Relaxed point defects in Ca2AgZn (P4/mmm)

Each is one defect in a periodic cell, named by the atoms that it adds and removes. Nearby atoms may have rearranged, and its site needn't be the most stable one. Unless it was free, the lattice is the bulk crystal's, which may come from another functional.

One Zn vacancy (Ag12Ca24Zn11), relaxed in r2SCAN+rVV10:
47
Lattice="7.2721 -3.6361 -7.339 7.2721 3.6361 7.339 -10.9082 -7.2721 7.339" pbc="T T T"
Ca 7.261 -3.642 -5.477
Ca 0.004 -7.268 -1.866
Ca 3.636 -3.642 -1.862
Ca 7.267 -3.64 -1.864
Ag -1.82 -9.087 -0.033
Ag 1.812 -5.459 0.002
Ag 5.46 -5.449 -0.002
Ag 1.816 -1.811 0.013
Ag 5.459 -1.808 -0.004
Ag 9.092 -1.821 0.033
Ca -3.639 -7.268 1.862
Ca 0.005 -7.268 1.864
Ca -0.004 -3.637 1.854
Ca 3.646 -3.636 1.858
Ca 7.268 -3.64 1.866
Ca 3.636 -0.005 1.861
Ca 7.273 0 1.86
Ca 10.916 -0.003 1.863
Zn -5.502 -9.075 3.672
Zn -5.454 -5.467 3.67
Zn 5.457 -5.46 3.667
Zn -1.817 -5.409 3.68
Zn 1.819 -5.428 3.661
Zn 1.817 -1.864 3.659
Zn -1.819 -1.844 3.678
Zn 5.454 -1.805 3.669
Zn 9.087 -1.812 3.672
Zn 5.502 1.803 3.667
Zn 9.09 1.818 3.67
Ca -7.273 -7.272 5.479
Ca -3.636 -7.267 5.478
Ca 0.011 -7.266 5.477
Ca -3.646 -3.636 5.481
Ca 0.004 -3.635 5.485
Ca 3.638 -3.632 5.475
Ca 3.639 -0.004 5.477
Ca 7.275 -0.004 5.481
Ag -5.459 -5.464 7.343
Ag -1.816 -5.461 7.326
Ag 1.822 -5.454 7.344
Ag 1.828 -1.815 7.34
Ag 5.444 -1.822 7.338
Ag 5.45 1.818 7.334
Ca -3.636 -3.63 9.201
Ca -0.003 -3.632 9.197
Ca 3.634 -0.005 9.203
Ca -3.644 -3.633 12.815
